Relaxed structures: P42/mnm GeO2(110) on C2/m Ga4GeO8(001)

2 cells of GeO2(110) on 2 of Ga4GeO8(001), with [001] along [010]; the film is strained by +4.6% and −2.1% in the plane and −1.3% along its normal. The learned potential PET-MAD placed the film on the substrate, for up to three pairs of terminations. DFT then relaxed up to 6 Å on each side of the interface, with the rest of the substrate held and the rest of the film rigid, and the same atoms of each slab alone.

The interface (24 Ga, 30 Ge and 96 O atoms), relaxed in r2SCAN+rVV10:
150
Lattice="3.0071 0 0 0 12.1829 0 0 0 56" pbc="T T F"
O 1.506 1.301 7.55
O 0.003 7.392 7.55
O 1.504 4.704 8.255
O 0.001 10.795 8.255
Ga 0.001 5.843 8.462
Ga 1.505 11.935 8.462
Ga 1.504 2.783 8.575
Ga 0.001 8.874 8.575
O 0 2.647 9.636
O 1.504 8.739 9.636
O 1.503 0.387 10.308
O 3.007 6.479 10.308
Ge 3.007 1.395 11.056
Ge 1.503 7.487 11.056
O 1.503 2.438 11.665
O 3.007 8.529 11.665
O 0 0.586 12.717
O 1.504 6.678 12.717
Ga 1.504 3.35 13.224
Ga 0 9.441 13.224
O 0 4.364 13.402
O 1.504 10.455 13.402
Ga 1.504 0.167 13.834
Ga 0 6.259 13.834
O 1.504 2.085 14.609
O 0 8.177 14.609
O 1.504 6.044 15.192
O 0 12.135 15.192
Ga 0 1.87 15.966
Ga 1.504 7.962 15.966
O 0 3.765 16.399
O 1.504 9.857 16.399
Ga 1.504 4.779 16.577
Ga 0 10.871 16.577
O 1.504 1.452 17.084
O 0 7.543 17.084
O 1.504 5.65 18.203
O 0 11.741 18.203
Ge 1.504 0.679 18.744
Ge 0 6.771 18.744
O 0 1.8 19.285
O 1.504 7.891 19.285
O 0 5.998 20.405
O 1.504 12.09 20.405
Ga 0 2.67 20.911
Ga 1.504 8.762 20.911
O 1.504 3.684 21.09
O 0 9.776 21.09
Ga 1.504 5.58 21.522
Ga 0 11.671 21.522
O 0 1.406 22.296
O 1.504 7.498 22.296
O 0 5.364 22.88
O 1.504 11.456 22.88
Ga 1.504 1.191 23.654
Ga 0 7.283 23.654
O 1.504 3.086 24.086
O 0 9.178 24.086
Ga 0 4.1 24.265
Ga 1.504 10.192 24.265
O 0.031 0.788 24.771
O 1.473 6.883 24.773
O 2.928 4.969 25.879
O 1.583 11.06 25.879
Ge 0.109 0.009 26.42
Ge 1.395 6.101 26.42
O 1.624 1.047 27.026
O 2.887 7.138 27.026
O 1.328 5.252 28.084
O 0.178 11.342 28.082
O 0.176 2.971 28.588
O 1.329 9.061 28.586
Ga 1.677 1.953 28.672
Ga 2.834 8.044 28.671
Ga 2.813 4.875 29.078
Ga 1.7 10.966 29.077
O 1.998 0.627 29.932
O 2.513 6.719 29.931
O 2.265 4.054 30.69
O 2.245 10.138 30.689
O 0.706 2.094 31.722
O 0.798 8.187 31.719
Ge 2.188 0.873 31.785
Ge 2.323 6.965 31.783
Ge 0.752 3.943 31.906
O 0.812 5.796 31.942
Ge 0.751 10.037 31.906
O 0.693 11.89 31.945
O 2.255 3.887 33.076
O 2.254 9.977 33.075
O 2.229 0.963 33.692
O 2.28 7.053 33.69
Ge 0.741 0.925 34.893
O 0.749 2.781 34.94
Ge 2.256 3.959 34.93
O 0.757 5.155 34.898
Ge 0.762 7.017 34.893
O 0.756 8.873 34.94
Ge 2.256 10.05 34.93
O 0.748 11.246 34.9
O 2.255 0.921 36.105
O 2.255 7.013 36.105
O 2.255 3.964 36.778
O 2.255 10.055 36.778
Ge 2.255 0.92 37.977
O 0.751 2.105 37.98
Ge 0.751 3.966 37.977
O 0.752 5.827 37.975
Ge 2.255 7.011 37.977
O 0.751 8.196 37.98
Ge 0.751 10.057 37.977
O 0.752 11.918 37.975
O 2.255 3.967 39.177
O 2.255 10.058 39.177
O 2.255 0.918 39.849
O 2.255 7.01 39.849
Ge 0.751 0.92 41.049
O 0.752 2.781 41.047
Ge 2.255 3.966 41.049
Ge 0.751 7.011 41.049
O 0.752 8.872 41.047
Ge 2.255 10.057 41.049
O 0.751 5.15 41.051
O 0.751 11.242 41.051
O 2.255 0.921 42.248
O 2.255 7.013 42.248
O 2.255 3.964 42.921
O 2.255 10.055 42.921
O 0.751 2.122 44.112
Ge 0.751 3.964 44.057
O 0.752 5.807 44.108
O 0.751 8.213 44.112
Ge 0.751 10.056 44.057
O 0.752 11.899 44.108
Ge 2.255 0.919 44.165
Ge 2.255 7.011 44.165
O 2.253 3.966 45.29
O 2.253 10.057 45.29
O 2.256 0.916 46.01
O 2.256 7.007 46.01
Ge 2.251 3.965 47.067
Ge 2.251 10.056 47.067
Ge 0.745 0.918 47.397
O 0.749 2.83 47.358
O 0.747 5.097 47.364
Ge 0.745 7.01 47.397
O 0.749 8.921 47.358
O 0.747 11.189 47.364
O 2.248 0.922 48.431
O 2.248 7.013 48.431

The strained slab of P42/mnm GeO2(110) alone (24 Ge and 48 O atoms), relaxed in r2SCAN+rVV10:
72
Lattice="3.0071 0 0 0 12.1829 0 0 0 32" pbc="T T F"
O 2.251 3.96 7.08
O 2.251 10.052 7.077
Ge 0.748 3.96 8.105
Ge 0.747 10.051 8.104
O 0.748 2.051 8.174
O 0.75 5.867 8.173
O 0.749 8.143 8.172
O 0.748 11.959 8.175
Ge 2.253 7.005 8.449
Ge 2.252 0.914 8.45
O 2.254 3.96 9.501
O 2.254 10.051 9.501
O 2.254 0.915 10.226
O 2.253 7.005 10.226
Ge 2.255 3.961 11.34
Ge 2.255 10.052 11.34
O 0.751 2.758 11.402
O 0.751 5.163 11.402
O 0.751 8.851 11.402
O 0.751 11.253 11.403
Ge 0.751 0.914 11.455
Ge 0.751 7.007 11.454
O 2.255 0.916 12.593
O 2.255 7.008 12.593
O 2.255 3.959 13.266
O 2.255 10.05 13.266
Ge 2.254 0.915 14.465
O 0.751 2.1 14.468
Ge 0.751 3.961 14.465
O 0.752 5.822 14.463
Ge 2.254 7.006 14.465
O 0.751 8.191 14.468
Ge 0.751 10.052 14.465
O 0.752 11.913 14.463
O 2.255 3.962 15.665
O 2.255 10.053 15.665
O 2.255 0.913 16.337
O 2.255 7.005 16.337
Ge 0.751 0.915 17.537
O 0.752 2.776 17.535
Ge 2.254 3.961 17.537
O 0.751 5.145 17.539
Ge 0.751 7.006 17.537
O 0.752 8.867 17.535
Ge 2.254 10.052 17.537
O 0.751 11.237 17.539
O 2.255 0.916 18.736
O 2.255 7.008 18.736
O 2.255 3.959 19.409
O 2.255 10.05 19.409
Ge 0.751 3.959 20.545
Ge 0.751 10.051 20.545
O 0.751 2.117 20.601
O 0.751 5.802 20.596
O 0.751 8.208 20.601
O 0.751 11.894 20.596
Ge 2.255 0.914 20.653
Ge 2.255 7.006 20.653
O 2.253 3.961 21.778
O 2.253 10.052 21.778
O 2.256 0.911 22.498
O 2.256 7.002 22.498
Ge 2.251 3.96 23.556
Ge 2.251 10.051 23.556
O 0.749 2.825 23.846
O 0.749 8.916 23.846
Ge 0.745 0.913 23.885
O 0.747 5.092 23.852
Ge 0.745 7.005 23.885
O 0.747 11.184 23.852
O 2.248 0.917 24.919
O 2.248 7.008 24.919
